Relaxed structures: C2/c Nb2O5(001) on Pm-3m Ca3PN(110)

2 cells of Nb2O5(001) on 2 of Ca3PN(110), with [010] along [001]; the film is strained by +4.0% and −3.5% in the plane and −0.2% along its normal. The learned potential PET-MAD placed the film on the substrate, for up to three pairs of terminations. DFT then relaxed up to 6 Å on each side of the interface, with the rest of the substrate held and the rest of the film rigid, and the same atoms of each slab alone.

The interface (42 Ca, 14 N, 28 Nb, 70 O and 14 P atoms), relaxed in r2SCAN+rVV10:
168
Lattice="4.6974 0 0 0 13.2863 0 0 0 56" pbc="T T F"
Ca 2.343 5.434 6.607
Ca 2.343 12.078 6.607
Ca 4.695 3.083 7.642
Ca 4.695 9.726 7.642
N 2.345 3.471 7.667
N 2.345 10.114 7.667
P 4.69 6.525 7.953
P 4.69 13.168 7.953
Ca 2.348 1.42 9.13
Ca 2.348 8.063 9.13
Ca 2.348 4.696 9.634
Ca 2.348 11.339 9.634
Ca 0 0.044 11.034
N 2.346 6.624 11.023
Ca 0 6.687 11.034
N 2.346 13.267 11.023
P 4.691 3.273 11.096
P 4.691 9.916 11.096
Ca 2.349 1.661 12.677
Ca 2.349 4.982 12.677
Ca 2.349 8.304 12.677
Ca 2.349 11.625 12.677
P 0 0 14.338
Ca 0 3.322 14.338
N 2.349 3.322 14.338
P 0 6.643 14.338
Ca 0 9.965 14.338
N 2.349 9.965 14.338
Ca 2.349 1.661 15.999
Ca 2.349 4.982 15.999
Ca 2.349 8.304 15.999
Ca 2.349 11.625 15.999
Ca 0 0 17.66
N 2.349 0 17.66
P 0 3.322 17.66
Ca 0 6.643 17.66
N 2.349 6.643 17.66
P 0 9.965 17.66
Ca 2.349 1.661 19.321
Ca 2.349 4.982 19.321
Ca 2.349 8.304 19.321
Ca 2.349 11.625 19.321
P 0 0 20.981
Ca 0 3.322 20.981
N 2.349 3.322 20.981
P 0 6.643 20.981
Ca 0 9.965 20.981
N 2.349 9.965 20.981
Ca 2.349 1.661 22.642
Ca 2.349 4.982 22.642
Ca 2.349 8.304 22.642
Ca 2.349 11.625 22.642
P 0.004 3.313 24.066
P 4.681 9.968 24.066
Ca 0.001 6.638 24.334
N 2.348 6.607 24.279
N 2.345 13.253 24.329
Ca 4.693 0.05 24.403
Ca 2.398 4.686 25.843
Ca 2.269 11.273 25.765
Ca 2.383 1.425 26.339
Ca 2.313 8.031 26.259
P 4.692 6.462 27.26
P 0.033 13.199 27.457
N 2.256 9.953 27.629
N 2.418 3.344 27.719
Ca 4.61 9.518 28.223
Ca 0.063 2.997 28.294
Ca 2.387 11.962 28.801
Ca 2.277 5.393 28.938
O 3.818 10.629 30.22
O 0.619 4.3 30.277
O 3.224 6.624 30.602
O 1.605 12.056 31.004
O 0.137 1.887 31.394
O 1.918 8.993 31.64
Nb 2.908 10.602 31.762
Nb 0.534 0.081 31.851
Nb 0.641 3.704 31.98
Nb 2.481 7.181 32.092
O 1.246 5.777 32.429
O 3.728 12.465 32.464
O 2.292 3.194 32.63
O 4.256 9.826 32.919
O 1.432 0.318 33.355
O 3.732 6.871 33.387
O 4.442 4.19 33.713
O 1.977 10.968 33.794
O 1.275 7.931 34.265
O 3.594 1.3 34.403
Nb 0.544 6.109 34.427
Nb 0.595 9.764 34.49
Nb 2.937 12.743 34.486
Nb 2.939 3.075 34.572
O 2.029 4.99 35.03
O 4.385 11.615 35.077
O 1.402 2.431 35.547
O 3.781 9.052 35.597
O 4.33 6.034 35.981
O 1.978 12.731 35.996
O 3.673 3.468 36.453
O 1.324 10.111 36.453
O 4.479 0.535 37.101
Nb 0.417 2.356 37.141
Nb 2.765 5.361 37.06
O 2.13 7.178 37.101
Nb 2.766 8.999 37.141
Nb 0.417 12.004 37.06
O 1.328 4.241 37.748
O 3.677 10.884 37.748
O 1.938 1.66 38.283
O 4.287 8.303 38.283
O 3.738 5.302 38.59
O 1.389 11.945 38.59
O 4.351 2.724 39.125
O 2.002 9.367 39.125
Nb 0.567 4.609 39.732
Nb 2.916 11.252 39.732
Nb 2.914 1.605 39.813
O 1.2 6.427 39.772
Nb 0.565 8.248 39.813
O 3.548 13.07 39.772
O 2.002 3.489 40.421
O 4.35 10.132 40.421
O 1.388 0.912 40.951
O 3.737 7.555 40.951
O 4.286 4.555 41.261
O 1.938 11.198 41.261
O 3.673 1.97 41.796
O 1.324 8.613 41.796
Nb 2.765 3.862 42.404
O 2.13 5.679 42.445
Nb 0.417 10.505 42.404
O 4.479 12.323 42.445
Nb 0.417 0.858 42.484
Nb 2.766 7.501 42.484
O 1.328 2.743 43.092
O 3.677 9.386 43.092
O 1.938 0.162 43.627
O 4.287 6.805 43.627
O 3.74 3.789 43.934
O 1.392 10.432 43.934
O 4.353 1.222 44.475
O 2.004 7.865 44.475
Nb 2.907 0.156 45.137
Nb 0.565 3.12 45.122
Nb 0.558 6.799 45.137
Nb 2.914 9.763 45.122
O 1.185 4.933 45.193
O 3.533 11.576 45.193
O 1.976 1.982 45.77
O 4.324 8.625 45.77
O 3.711 5.97 46.203
O 1.362 12.613 46.203
O 4.293 3.045 46.686
O 1.944 9.689 46.686
O 3.672 0.465 47.142
O 1.323 7.109 47.142
Nb 2.837 6.208 47.728
Nb 0.488 12.852 47.728
Nb 2.87 2.43 47.993
Nb 0.521 9.073 47.993
O 2.427 4.365 48.245
O 0.078 11.008 48.245
O 1.499 0.941 48.487
O 3.848 7.585 48.487
O 3.819 2.212 49.382
O 1.47 8.855 49.382

The strained slab of C2/c Nb2O5(001) alone (28 Nb and 70 O atoms), relaxed in r2SCAN+rVV10:
98
Lattice="4.6974 0 0 0 13.2863 0 0 0 33.6" pbc="T T F"
O 1.474 4.041 7.218
O 3.823 10.684 7.218
O 3.838 5.278 8.119
O 1.489 11.921 8.119
O 0.091 1.868 8.357
O 2.44 8.511 8.357
Nb 0.512 3.805 8.591
Nb 2.861 10.448 8.591
Nb 0.482 0.02 8.861
Nb 2.831 6.663 8.861
O 1.311 5.762 9.45
O 3.659 12.405 9.45
O 1.956 3.188 9.886
O 4.305 9.831 9.886
O 1.358 0.253 10.39
O 3.707 6.896 10.39
O 4.335 4.245 10.834
O 1.986 10.888 10.834
O 3.553 1.286 11.39
Nb 2.919 3.106 11.447
O 1.204 7.929 11.39
Nb 0.57 9.749 11.447
Nb 0.565 6.077 11.454
Nb 2.913 12.72 11.454
O 2.021 5.004 12.098
O 4.369 11.647 12.098
O 1.396 2.432 12.632
O 3.744 9.075 12.632
O 4.321 6.06 12.991
O 1.972 12.703 12.991
O 3.672 3.465 13.474
O 1.323 10.108 13.474
O 4.477 0.531 14.122
Nb 2.764 5.357 14.082
O 2.128 7.174 14.122
Nb 0.415 12 14.082
Nb 0.416 2.353 14.162
Nb 2.765 8.996 14.162
O 1.327 4.237 14.77
O 3.675 10.881 14.77
O 1.937 1.657 15.305
O 4.285 8.3 15.305
O 3.736 5.298 15.612
O 1.388 11.941 15.612
O 4.349 2.72 16.147
O 2.001 9.363 16.147
Nb 2.913 1.602 16.835
Nb 0.566 4.605 16.754
O 1.198 6.423 16.794
Nb 0.564 8.245 16.835
Nb 2.915 11.248 16.754
O 3.547 13.066 16.794
O 2 3.486 17.443
O 4.349 10.129 17.443
O 1.387 0.908 17.973
O 3.736 7.551 17.973
O 4.285 4.551 18.283
O 1.936 11.194 18.283
O 3.672 1.966 18.818
O 1.323 8.61 18.818
Nb 2.764 3.859 19.426
Nb 0.415 10.502 19.426
Nb 0.416 0.855 19.506
O 2.128 5.676 19.466
Nb 2.765 7.498 19.506
O 4.477 12.319 19.466
O 1.327 2.739 20.114
O 3.675 9.382 20.114
O 1.937 0.158 20.649
O 4.285 6.802 20.649
O 3.739 3.786 20.956
O 1.39 10.429 20.956
O 4.352 1.219 21.497
O 2.003 7.862 21.497
Nb 0.564 3.116 22.143
Nb 2.913 9.76 22.143
Nb 2.905 0.153 22.159
O 1.183 4.93 22.215
Nb 0.557 6.796 22.159
O 3.532 11.573 22.215
O 1.974 1.978 22.792
O 4.323 8.622 22.792
O 3.71 5.966 23.225
O 1.361 12.61 23.225
O 4.292 3.042 23.708
O 1.943 9.685 23.708
O 3.67 0.462 24.164
O 1.321 7.105 24.164
Nb 2.836 6.205 24.75
Nb 0.487 12.848 24.75
Nb 2.868 2.427 25.015
Nb 0.519 9.07 25.015
O 2.426 4.362 25.266
O 0.077 11.005 25.266
O 1.498 0.938 25.509
O 3.847 7.581 25.509
O 3.817 2.209 26.403
O 1.469 8.852 26.403
